Relaxed structures: amorphous Fe66B18Zr16

A learned potential made each cell by melting and quenching, and DFT then relaxed it at 0 K.

A cell of the glass, with its volume free (18 B, 66 Fe and 16 Zr atoms), relaxed in r2SCAN:
100
Lattice="10.7554 0 0 0 10.7554 0 0 0 10.7554" pbc="T T T"
Fe 9.562 10.244 0.061
Fe 1.37 5.106 0.221
Zr 5.642 5.605 0.39
Zr 1.631 10.652 0.352
B 3.423 2.011 0.46
B 10.281 5.836 0.534
Fe 4.449 9.227 0.523
Fe 8.316 5.959 0.557
Fe 3.231 6.629 0.969
Fe 0.684 7.549 0.998
Zr 5.967 2.112 1.071
B 3.941 0.446 1.24
Fe 3.687 4.047 1.295
Fe 8.386 8.262 1.341
B 2.63 8.574 1.409
B 6.432 9.042 1.53
Fe 7.747 3.953 1.621
Fe 10.069 3.982 1.575
Fe 9.957 1.409 1.934
Fe 7.909 10.729 2.053
Zr 1.582 2.715 2.265
Fe 10.026 6.373 2.49
Fe 5.409 10.476 2.649
Fe 3.864 1.766 2.718
Fe 1.971 5.488 2.669
Fe 7.305 6.237 2.705
Zr 10.296 9.325 2.721
Fe 2.672 10.287 2.752
Fe 5.274 4.866 2.914
Zr 4.564 7.728 3.08
Fe 1.83 7.842 3.097
B 0.22 4.648 3.332
Fe 8.36 2.401 3.51
Fe 7.2 8.593 3.469
B 7.056 4.139 3.634
B 10.305 3.088 3.678
B 9.134 0.489 3.758
Fe 3.486 3.981 3.915
Fe 8.993 4.769 3.969
Fe 7.212 0.124 4.402
Fe 0.287 1.159 4.368
Fe 8.843 7.253 4.443
B 5.589 9.4 4.528
Zr 5.588 2.283 4.617
Fe 1.133 9.613 4.724
Fe 2.732 1.803 4.755
Fe 1.289 3.772 4.838
Fe 3.624 10.216 4.837
Fe 3.348 6.143 4.855
B 2.628 8.128 5
Zr 0.547 6.497 5.055
Fe 9.274 9.591 5.248
Zr 6.366 5.804 5.387
Fe 9.023 1.388 5.734
Fe 7.758 3.528 5.672
B 8.921 5.484 5.841
B 5.518 10.531 5.76
B 1.95 0.413 5.983
Fe 7.079 8.992 6.058
Fe 10.061 3.598 6.39
Zr 4.576 8.171 6.542
Fe 0.009 0.044 6.692
Fe 6.873 0.914 6.745
Zr 3.566 4.137 6.678
B 1.177 4.582 6.738
Fe 8.66 7.339 6.793
Fe 2.143 9.269 6.785
Fe 1.367 2.282 6.86
Fe 10.685 8.391 6.953
Zr 4.111 0.997 7.263
Fe 6.069 3.222 7.405
Fe 10.343 5.721 7.437
Fe 7.926 5.051 7.639
B 1.756 0.351 7.798
Zr 2 6.705 7.896
Fe 8.403 2.416 7.975
Fe 6.781 7.458 8.063
Zr 8.503 10.144 8.23
Fe 5.484 5.39 8.37
Fe 5.752 9.71 8.572
Fe 10.594 1.407 8.686
Fe 1.446 3.923 8.682
Fe 3.209 9.738 8.839
Fe 0.627 9.6 8.903
Fe 6.484 1.415 9.08
Fe 2.369 1.72 9.211
B 7.459 5.944 9.444
Fe 4.526 7.554 9.363
Fe 4.541 3.11 9.484
Zr 9.688 4.238 9.547
Zr 9.719 7.433 9.477
Fe 7.04 3.759 9.741
Fe 3.375 5.277 9.681
Fe 4.478 0.579 10.056
Fe 2.176 8.06 10.13
Fe 6.764 7.97 10.401
Fe 8.598 1.721 10.549
B 2.496 3.377 10.483
Fe 0.505 2.424 10.688
Fe 6.851 10.372 10.705

A cell of the glass, with its volume free (18 B, 66 Fe and 16 Zr atoms), relaxed in r2SCAN:
100
Lattice="10.734 0 0 0 10.734 0 0 0 10.734" pbc="T T T"
Zr 3.8 0.685 0.073
Fe 2.66 3.415 0.07
Fe 0.738 1.831 0.379
B 3.763 6.709 0.382
Zr 7.842 7.407 0.442
Fe 0.918 10.15 0.702
B 7.517 2.162 0.822
Fe 9.444 3.025 1.109
B 9.536 5.21 1.138
Zr 1.537 7.623 1.146
Zr 8.789 10.704 1.179
Zr 5.259 3.19 1.312
Fe 0.739 4.347 1.348
Fe 4.92 8.324 1.257
Fe 7.586 4.372 1.351
Fe 5.426 5.892 1.527
Fe 6.051 0.499 1.616
Fe 3.029 5.103 1.65
B 6.698 9.278 1.696
B 1.704 0.799 1.996
Fe 2.749 2.466 2.272
Fe 9.973 8.372 2.438
Fe 8.42 6.435 2.509
B 7.965 8.638 2.681
Zr 3.465 9.923 2.727
Fe 10.663 1.825 2.822
Fe 0.63 10.134 3.088
Fe 0.294 6.289 3.16
Zr 7.713 2.023 3.338
Fe 9.431 4.388 3.251
Fe 6.205 7.66 3.312
Fe 6.712 5.094 3.441
Fe 4.833 1.542 3.516
B 1.268 8.191 3.539
Fe 4.242 4.203 3.636
Zr 3.452 6.875 3.653
Fe 6.222 10.029 3.657
Zr 1.398 3.923 3.916
Fe 2.19 1.1 4.251
Fe 8.656 9.941 4.267
Zr 8.711 6.976 4.791
B 4.22 0.164 4.92
Fe 6.104 3.186 4.873
Fe 10.561 0.513 4.999
Fe 10.574 8.753 5.046
Fe 9.564 2.72 5.093
Fe 4.942 8.78 5.329
Fe 1.138 6.81 5.478
Zr 2.329 9.381 5.459
Fe 8.041 4.49 5.588
Zr 5.686 5.899 5.679
Fe 10.495 4.896 5.774
Fe 2.795 5.106 5.782
Zr 3.785 2.649 5.956
Zr 6.413 0.518 6.101
Fe 7.202 8.717 6.094
B 7.738 2.534 6.199
Fe 0.916 2.622 6.279
Fe 3.407 7.252 6.621
Fe 1.057 0.264 6.941
Fe 9.246 1.123 6.958
Fe 9.382 9.353 6.991
Fe 3.629 0.42 7.078
Fe 6.128 3.402 7.311
Fe 8.857 3.593 7.745
B 0.158 4.064 7.668
Fe 1.442 5.834 7.723
Zr 9.495 6.397 7.741
Fe 5.605 7.683 7.657
B 2.244 1.713 7.846
Fe 4.196 5.043 7.772
B 7.528 1.921 7.902
B 6.326 9.627 8.078
Fe 2.151 3.735 8.269
Fe 6.856 5.592 8.338
Zr 1.204 8.39 8.3
Fe 4.204 9.402 8.374
B 10.354 10.549 8.368
Fe 0.225 1.999 8.543
Fe 5.831 0.872 8.624
Fe 7.777 8.207 8.664
Fe 4.134 2.515 8.798
Fe 8.114 10.65 8.857
Fe 3.466 7.051 8.971
Fe 1.611 0.03 9.263
B 2.097 2.034 9.543
Fe 6.622 3.171 9.605
Fe 8.82 2.059 9.717
Fe 0.024 4.128 9.738
Fe 8.519 4.825 9.937
Fe 9.932 8.994 9.941
B 10.291 0.388 9.996
Fe 5.559 7.073 9.954
Fe 4.477 4.872 10.059
Fe 2.018 5.636 10.095
Fe 10.426 6.498 10.312
Fe 6.229 9.681 10.317
Fe 3.201 8.898 10.411
B 6.659 1.108 10.489
B 6.499 5.177 10.493

A cell of the glass, with its volume free (18 B, 66 Fe and 16 Zr atoms), relaxed in r2SCAN:
100
Lattice="10.7363 0 0 0 10.7363 0 0 0 10.7363" pbc="T T T"
Fe 9.991 4.538 0.139
Zr 1.386 6.391 0.243
Fe 6.362 0.817 0.312
Fe 2.837 9.728 0.27
B 0.824 10.204 0.272
Fe 5.713 3.692 0.507
Fe 8.01 9.456 0.493
Fe 3.909 5.588 0.722
Fe 1.697 3.55 0.85
Zr 6.345 7.014 0.934
Fe 4.126 1.651 0.995
Fe 5.194 9.584 1.091
Fe 9.888 2.44 1.318
Fe 1.258 1.142 1.371
B 3.843 3.729 1.554
Fe 3.356 7.637 1.716
Fe 1.148 8.704 1.712
Zr 7.852 4.255 1.996
Zr 9.443 7.087 2.009
B 7.113 10.45 1.992
Fe 7.632 1.675 2.162
Fe 0.25 4.699 2.423
Zr 9.819 10.356 2.363
B 0.668 2.704 2.686
Fe 5.091 5.168 2.656
B 1.227 6.92 2.689
Fe 7.339 8.68 2.812
Zr 2.979 10.288 2.832
Fe 2.759 2.636 2.881
Fe 5.342 2.683 3.037
Fe 2.659 5.337 2.99
Fe 5.558 0.247 3.212
Fe 5.016 8.165 3.305
Fe 9.59 2.131 3.779
Fe 7.076 6.124 3.838
Fe 1.085 1.111 3.908
Fe 0.379 8.562 4.028
Fe 7.781 0.059 4.119
Fe 2.652 7.73 4.124
Fe 9.333 4.79 4.228
B 9.038 8.783 4.18
B 5.883 4.371 4.297
Fe 0.422 6.211 4.439
Fe 7.549 3.107 4.509
Fe 1.296 3.694 4.553
B 8.992 7.07 4.552
Fe 3.627 1.548 4.927
Fe 4.764 6.252 4.884
Fe 3.866 3.975 5.004
Fe 4.43 9.851 5.071
B 5.599 2.934 5.313
Zr 6.802 8.412 5.317
B 8.266 1.453 5.513
Fe 1.987 9.976 5.497
Fe 6.019 0.959 5.68
Fe 2.465 5.763 5.688
Zr 10.115 10.51 5.789
B 1.618 1.312 5.86
Fe 8.609 5.693 6.206
Zr 10.191 2.868 6.331
Fe 6.244 4.76 6.258
Fe 0.885 7.752 6.303
Fe 9.195 8.07 6.442
Fe 0.32 5.275 6.64
Zr 3.576 8.042 6.723
Fe 2.346 3.018 6.845
Fe 7.733 0.011 6.98
Fe 7.413 2.771 6.976
Fe 3.411 0.453 7.131
Fe 4.754 2.592 7.307
Fe 4.28 5.414 7.413
Fe 5.483 9.705 7.375
B 2.224 4.864 7.536
B 7.462 8.888 7.506
Fe 0.818 0.994 7.685
B 7.688 4.793 7.771
Zr 6.581 6.841 8.205
Fe 9.21 1.225 8.289
Fe 1.925 6.63 8.276
Fe 6.368 1.153 8.485
Fe 9.178 3.859 8.615
Zr 1.199 9.284 8.614
Zr 9.842 6.587 8.714
Fe 8.974 9.309 8.765
Fe 6.216 3.889 8.873
Fe 0.855 4.405 8.967
Fe 6.563 9.306 9.437
Fe 4.515 10.637 9.475
Zr 2.372 1.297 9.642
Zr 3.445 4.064 9.556
B 7.871 0.261 9.653
Fe 0.018 2.411 9.736
Zr 4.054 7.727 9.703
B 5.064 2.116 9.753
B 5.395 5.536 9.933
Fe 7.758 5.303 10.106
Fe 7.99 2.488 10.231
B 8.251 7.695 10.18
Fe 9.774 0.422 10.514
Fe 10.26 8.653 10.639

A cell of the glass, with its volume free (18 B, 66 Fe and 16 Zr atoms), relaxed in r2SCAN:
100
Lattice="10.7305 0 0 0 10.7305 0 0 0 10.7305" pbc="T T T"
Fe 1.602 8.644 0.084
Fe 5.52 7.453 0.227
B 4.472 3.609 0.522
Fe 1.659 6.053 0.505
Fe 2.311 3.896 0.677
Zr 9.862 4.824 0.721
B 6.753 0.538 0.754
Fe 8.835 10.688 0.915
Fe 4.048 5.65 0.985
Fe 7.95 2.353 1.055
Fe 0.479 10.507 1.149
B 7.278 7.472 1.233
Zr 9.833 7.934 1.255
Zr 6.544 4.698 1.415
Fe 3.377 7.984 1.531
Fe 2.897 10.411 1.466
Fe 1.853 1.789 1.682
Fe 5.394 1.883 1.688
B 1.353 7.176 1.992
Zr 5.384 9.69 2.311
Fe 3.754 3.527 2.412
Fe 0.913 3.903 2.492
Fe 5.644 6.983 2.704
Fe 7.524 0.492 2.783
Fe 8.308 6.454 2.78
Zr 9.851 1.791 2.9
Fe 7.776 8.787 2.932
B 7.172 2.526 3.041
Fe 2.595 5.867 3.02
Fe 9.818 9.929 3.008
Fe 8.585 4.089 3.053
B 4.644 5.213 3.134
Fe 0.022 5.973 3.304
Fe 1.263 8.597 3.277
Fe 1.38 0.261 3.518
B 3.085 9.713 3.463
Zr 3.771 1.326 3.935
Fe 5.664 3.567 4.007
Fe 3.731 7.876 4.032
Fe 1.54 2.523 4.313
B 6.719 10.09 4.342
B 1.313 4.722 4.444
Fe 6.909 5.563 4.411
Fe 6.187 1.273 4.534
B 8.973 5.365 4.617
Fe 10.27 3.686 4.709
Fe 3.288 4.114 4.736
B 0.08 10.051 4.746
Zr 9.645 7.821 4.863
Fe 4.603 9.852 5.047
Fe 4.606 5.968 5.073
Fe 8.625 10.465 5.08
Fe 2.049 6.445 5.317
Zr 6.409 7.961 5.367
Fe 2.067 9.553 5.459
Fe 10.623 1.26 5.64
Zr 7.867 2.89 5.666
B 5.965 4.669 6.003
Fe 10.559 5.58 6.044
B 4.951 0.844 6.157
Fe 4.859 2.898 6.197
Fe 1.387 3.771 6.468
B 1.125 7.955 6.525
Fe 6.612 10.378 6.477
Fe 8.117 5.828 6.641
Fe 3.564 7.776 6.6
Fe 10.5 9.653 6.696
Zr 2.832 1.449 7.192
Fe 3.716 4.866 7.179
Fe 8.144 8.731 7.364
Fe 8.681 0.639 7.47
Fe 9.991 2.877 7.496
Fe 5.7 6.29 7.454
Fe 4.319 9.895 7.454
Fe 10.093 7.412 7.61
Fe 1.586 6.304 7.678
Fe 5.967 1.437 7.913
Fe 6.353 4.017 7.891
B 8.369 4.183 7.92
Fe 0.47 0.826 8.002
B 7.879 2.495 8.176
Fe 1.789 9.16 8.157
B 4.476 3.093 8.387
Fe 5.959 8.416 8.449
Fe 10.144 5.047 8.526
B 7.067 10.218 8.556
Zr 1.957 3.957 9.018
Zr 3.454 7.205 9.322
Zr 9.879 9.604 9.389
Zr 7.809 6.523 9.481
Fe 5.015 4.876 9.613
Fe 0.319 6.954 9.637
Fe 7.742 0.986 9.71
Fe 1.928 0.216 9.89
Fe 8.095 3.676 9.875
Fe 5.936 2.605 10.098
Zr 4.791 10.439 10.069
Fe 3.524 2.081 10.224
Zr 10.435 1.957 10.361
Fe 7.252 9.216 10.57
